Relaxed structures: Im-3m Na(110) on Pm-3m CoGa(110)

2 cells of Na(110) on 2 of CoGa(110), with [001] along [1-10]; the film is strained by −4.1% and −4.1% in the plane and +3.3% along its normal. The learned potential PET-MAD placed the film on the substrate, for up to three pairs of terminations. DFT then relaxed up to 6 Å on each side of the interface, with the rest of the substrate held and the rest of the film rigid, and the same atoms of each slab alone.

The interface (Co12Ga12Na8), relaxed in r2SCAN+rVV10:
32
Lattice="0 4.0104 0 -5.6716 0 0 0 0 35.84" pbc="T T F"
Ga -4.256 0.001 6.981
Ga -1.42 0.001 6.981
Co -2.837 2.005 7.268
Co -0.001 2.005 7.268
Ga -4.254 2.003 9.156
Ga -1.419 2.003 9.156
Co -2.837 4.008 9.191
Co -0.001 4.008 9.191
Ga -4.254 0 11.149
Ga -1.418 0 11.149
Co -2.835 2.005 11.171
Co 0 2.005 11.171
Co 0 0 13.153
Ga -4.253 2.005 13.163
Ga -1.418 2.004 13.164
Co -2.836 4.009 13.153
Co -2.836 2 15.131
Co 0 2.008 15.131
Ga -4.253 4.009 15.17
Ga -1.418 4.01 15.17
Co 0.001 0.006 17.086
Co -2.836 4.002 17.089
Ga -4.254 2.004 17.274
Ga -1.417 2.004 17.274
Na -2.831 0.899 19.788
Na -5.667 3.144 19.785
Na -5.502 1.041 22.877
Na -2.665 3.022 22.886
Na -2.689 1.03 25.938
Na -5.525 3.035 25.938
Na -5.518 1.031 28.908
Na -2.682 3.036 28.908

The strained slab of Im-3m Na(110) alone (Na8), relaxed in r2SCAN+rVV10:
8
Lattice="0 4.0104 0 -5.6716 0 0 0 0 22.4" pbc="T T F"
Na -2.686 1.036 6.631
Na -5.522 3.041 6.631
Na -5.528 1.035 9.683
Na -2.692 3.041 9.683
Na -2.69 1.032 12.7
Na -5.526 3.037 12.7
Na -5.519 1.033 15.67
Na -2.683 3.038 15.67
